Relaxed structures: Fm-3m RbCl(100) on C2/c GdNbO4(010)

5 cells of RbCl(100) on 4 of GdNbO4(010), with [031] along [001]; the film is strained by +4.9% and −3.9% in the plane and +0.2% along its normal. The learned potential PET-MAD placed the film on the substrate, for up to three pairs of terminations. DFT then relaxed up to 6 Å on each side of the interface, with the rest of the substrate held and the rest of the film rigid, and the same atoms of each slab alone.

The interface (30 Cl, 32 Gd, 32 Nb, 128 O and 30 Rb atoms), relaxed in r2SCAN+rVV10:
252
Lattice="10.19 0 0 0.7955 10.6199 0 0 0 53.76" pbc="T T F"
O 2.804 1.103 6.861
O 7.898 1.103 6.861
O 5.243 4.219 6.862
O 10.338 4.219 6.862
O 3.201 6.413 6.861
O 8.296 6.413 6.861
O 5.641 9.529 6.862
O 10.736 9.529 6.862
Gd 1.473 2.656 7.848
Gd 6.568 2.656 7.848
Gd 1.871 7.966 7.848
Gd 6.966 7.966 7.848
Nb 3.821 0.003 7.907
Nb 8.916 0.003 7.907
Nb 4.219 5.312 7.907
Nb 9.314 5.312 7.907
O 5.049 1.275 8.727
O 10.144 1.275 8.727
O 2.996 4.035 8.723
O 8.091 4.035 8.723
O 5.447 6.585 8.727
O 10.542 6.585 8.727
O 3.394 9.345 8.723
O 8.489 9.345 8.723
O 2.444 1.322 9.538
O 7.539 1.322 9.538
O 0.505 3.988 9.539
O 5.6 3.988 9.539
O 2.842 6.632 9.538
O 7.937 6.632 9.538
O 0.903 9.298 9.539
O 5.998 9.298 9.539
Nb 1.273 0.002 10.309
Nb 6.368 0.002 10.309
Nb 1.671 5.311 10.309
Nb 6.766 5.311 10.309
Gd 4.022 2.656 10.552
Gd 9.117 2.656 10.552
Gd 4.42 7.965 10.552
Gd 9.514 7.965 10.552
O 5.151 0.846 11.428
O 10.246 0.846 11.428
O 2.889 4.465 11.425
O 7.984 4.465 11.425
O 5.549 6.155 11.428
O 10.644 6.155 11.428
O 3.287 9.775 11.425
O 8.382 9.775 11.425
O 2.666 1.815 12.302
O 7.761 1.815 12.302
O 0.279 3.495 12.302
O 5.374 3.495 12.302
O 3.064 7.125 12.302
O 8.159 7.125 12.302
O 0.677 8.805 12.302
O 5.772 8.805 12.302
Gd 3.821 0 13.197
Gd 8.916 0 13.197
Gd 4.219 5.31 13.197
Gd 9.314 5.31 13.197
Nb 1.473 2.655 13.443
Nb 6.568 2.655 13.443
Nb 1.87 7.965 13.443
Nb 6.965 7.965 13.443
O 0.322 1.356 14.264
O 5.417 1.356 14.264
O 2.623 3.954 14.264
O 7.718 3.954 14.264
O 0.72 6.665 14.264
O 5.815 6.665 14.264
O 3.021 9.264 14.264
O 8.116 9.264 14.264
O 2.869 1.356 14.969
O 7.964 1.356 14.969
O 5.171 3.954 14.969
O 10.266 3.954 14.969
O 3.267 6.665 14.969
O 8.362 6.665 14.969
O 5.569 9.264 14.969
O 10.664 9.264 14.969
Nb 4.02 2.655 15.79
Nb 9.115 2.655 15.79
Nb 4.418 7.965 15.79
Nb 9.513 7.965 15.79
Gd 1.274 0 16.037
Gd 6.369 0 16.037
Gd 1.671 5.31 16.037
Gd 6.766 5.31 16.037
O 5.214 1.815 16.932
O 10.309 1.815 16.932
O 2.826 3.495 16.932
O 7.921 3.495 16.932
O 5.611 7.125 16.932
O 10.707 7.125 16.932
O 3.224 8.805 16.932
O 8.319 8.805 16.932
O 2.628 0.84 17.809
O 7.723 0.84 17.809
O 5.413 4.47 17.809
O 10.508 4.47 17.809
O 3.025 6.15 17.809
O 8.12 6.15 17.809
O 5.81 9.78 17.809
O 10.905 9.78 17.809
Gd 1.473 2.655 18.704
Gd 6.568 2.655 18.704
Gd 1.87 7.965 18.704
Gd 6.965 7.965 18.704
Nb 3.821 0 18.951
Nb 8.916 0 18.951
Nb 4.219 5.31 18.951
Nb 9.314 5.31 18.951
O 4.972 1.299 19.772
O 10.067 1.299 19.772
O 3.068 4.011 19.772
O 8.163 4.011 19.772
O 5.37 6.609 19.772
O 10.465 6.609 19.772
O 3.466 9.32 19.772
O 8.561 9.32 19.772
O 2.425 1.299 20.476
O 7.519 1.299 20.476
O 0.521 4.011 20.476
O 5.616 4.011 20.476
O 2.822 6.609 20.476
O 7.917 6.609 20.476
O 0.918 9.32 20.476
O 6.014 9.32 20.476
Nb 1.274 0 21.297
Nb 6.369 0 21.297
Nb 1.671 5.31 21.297
Nb 6.766 5.31 21.297
Gd 4.02 2.655 21.544
Gd 9.115 2.655 21.544
Gd 4.418 7.965 21.544
Gd 9.513 7.965 21.544
O 0.08 0.84 22.439
O 5.175 0.84 22.439
O 2.865 4.47 22.439
O 7.96 4.47 22.439
O 0.478 6.15 22.439
O 5.573 6.15 22.439
O 3.263 9.78 22.439
O 8.358 9.78 22.439
O 2.651 1.803 23.333
O 7.766 1.814 23.313
O 5.377 3.511 23.295
O 3.066 7.125 23.342
O 8.181 7.125 23.347
O 0.677 8.81 23.342
O 5.783 8.824 23.312
O 0.266 3.498 23.352
Gd 8.934 0.018 24.225
Gd 4.202 5.303 24.214
Gd 9.341 5.322 24.233
Gd 4.599 10.616 24.216
Nb 6.58 2.687 24.44
Nb 1.454 2.631 24.486
Nb 1.866 7.962 24.483
Nb 6.981 7.999 24.453
O 5.36 1.391 25.212
O 7.761 3.994 25.221
O 5.811 6.676 25.211
O 0.273 1.361 25.3
O 2.638 3.928 25.261
O 0.721 6.655 25.278
O 3.065 9.233 25.286
O 8.159 9.293 25.259
O 2.746 1.357 26.038
O 7.839 1.43 25.992
O 5.287 3.944 25.963
O 5.655 9.28 26.002
O 10.759 9.304 26.033
O 10.327 3.918 26.095
O 3.242 6.595 26.065
O 8.328 6.725 26.101
Nb 4.027 2.663 26.741
Nb 4.459 7.921 26.777
Nb 9.079 2.642 26.877
Gd 6.772 5.333 26.934
Nb 9.521 8.07 26.87
Gd 6.346 0.062 26.955
Gd 1.626 5.278 27.092
Gd 2.118 10.596 27.116
O 4.918 1.552 27.873
O 7.977 3.673 27.928
O 3.173 3.786 27.879
O 5.605 7.019 27.885
O 10.673 7.154 27.929
O 3.425 8.859 27.928
O 9.917 1.437 27.953
O 8.556 9.202 27.953
Cl 0.661 4.406 29.564
Cl 1.834 0.049 30.058
Rb 5.729 8.742 30.366
Rb 9.736 10.523 30.391
Rb 3.44 2.787 30.467
Rb 1.752 7.311 30.482
Cl 6.258 1.247 30.647
Rb 7.695 4.377 30.693
Cl 4.643 5.72 30.694
Cl 8.671 7.469 30.802
Cl 9.276 0.646 33.667
Rb 0.378 3.877 33.741
Cl 5.748 9.045 33.739
Rb 2.844 10.242 33.717
Rb 6.246 1.562 33.822
Cl 3.283 2.72 33.788
Rb 4.589 5.882 33.836
Cl 1.614 7.066 33.753
Cl 7.55 4.711 33.879
Rb 8.742 7.987 33.862
Rb 9.256 0.614 37.059
Cl 6.279 1.676 37.059
Rb 3.301 2.738 37.059
Cl 0.324 3.8 37.059
Rb 7.537 4.862 37.059
Cl 4.559 5.924 37.059
Rb 1.582 6.986 37.059
Cl 8.794 8.048 37.059
Rb 5.817 9.11 37.059
Cl 2.839 10.172 37.059
Cl 9.256 0.614 40.343
Rb 6.279 1.676 40.343
Cl 3.301 2.738 40.343
Rb 0.324 3.8 40.343
Cl 7.537 4.862 40.343
Rb 4.559 5.924 40.343
Cl 1.582 6.986 40.343
Rb 8.794 8.048 40.343
Cl 5.817 9.11 40.343
Rb 2.839 10.172 40.343
Rb 9.268 0.623 43.629
Cl 6.275 1.67 43.634
Rb 3.313 2.747 43.629
Cl 0.32 3.794 43.634
Rb 7.548 4.87 43.629
Cl 4.555 5.918 43.634
Rb 1.593 6.994 43.629
Cl 8.79 8.042 43.634
Rb 5.828 9.118 43.629
Cl 2.836 10.166 43.634
Cl 9.256 0.609 46.9
Rb 6.279 1.675 46.894
Cl 3.301 2.733 46.9
Rb 0.325 3.799 46.894
Cl 7.536 4.857 46.9
Rb 4.56 5.922 46.894
Cl 1.581 6.981 46.9
Rb 8.795 8.046 46.894
Cl 5.816 9.105 46.9
Rb 2.84 10.17 46.894

The strained slab of Fm-3m RbCl(100) alone (30 Cl and 30 Rb atoms), relaxed in r2SCAN+rVV10:
60
Lattice="10.19 0 0 0.7955 10.6199 0 0 0 30.24" pbc="T T F"
Rb 9.246 0.657 6.94
Cl 6.264 1.713 6.93
Rb 3.291 2.798 6.937
Cl 0.306 3.85 6.934
Rb 7.523 4.908 6.942
Cl 4.544 5.969 6.922
Rb 1.57 7.035 6.943
Cl 8.778 8.09 6.933
Rb 5.804 9.149 6.939
Cl 2.831 10.226 6.934
Cl 9.253 0.655 10.187
Rb 6.277 1.713 10.188
Cl 3.302 2.785 10.186
Rb 0.319 3.834 10.196
Cl 7.528 4.903 10.186
Rb 4.554 5.976 10.191
Cl 1.573 7.033 10.185
Rb 8.788 8.094 10.192
Cl 5.811 9.153 10.184
Rb 2.839 10.226 10.197
Rb 9.246 0.651 13.477
Cl 6.269 1.713 13.477
Rb 3.291 2.775 13.477
Cl 0.314 3.837 13.477
Rb 7.526 4.899 13.477
Cl 4.549 5.961 13.477
Rb 1.571 7.023 13.477
Cl 8.784 8.085 13.477
Rb 5.806 9.147 13.477
Cl 2.829 10.209 13.477
Cl 9.246 0.651 16.761
Rb 6.269 1.713 16.761
Cl 3.291 2.775 16.761
Rb 0.314 3.837 16.761
Cl 7.526 4.899 16.761
Rb 4.549 5.961 16.761
Cl 1.571 7.023 16.761
Rb 8.784 8.085 16.761
Cl 5.806 9.147 16.761
Rb 2.829 10.209 16.761
Rb 9.257 0.66 20.047
Rb 3.302 2.784 20.047
Rb 7.538 4.908 20.047
Rb 1.583 7.032 20.047
Rb 5.818 9.156 20.047
Cl 6.265 1.707 20.053
Cl 0.31 3.831 20.053
Cl 4.545 5.955 20.053
Cl 8.78 8.079 20.053
Cl 2.825 10.203 20.053
Cl 9.245 0.647 23.318
Rb 6.269 1.712 23.312
Cl 3.29 2.771 23.318
Rb 0.314 3.836 23.312
Cl 7.526 4.895 23.318
Rb 4.549 5.96 23.312
Cl 1.571 7.019 23.318
Rb 8.784 8.084 23.312
Cl 5.806 9.143 23.318
Rb 2.829 10.208 23.312
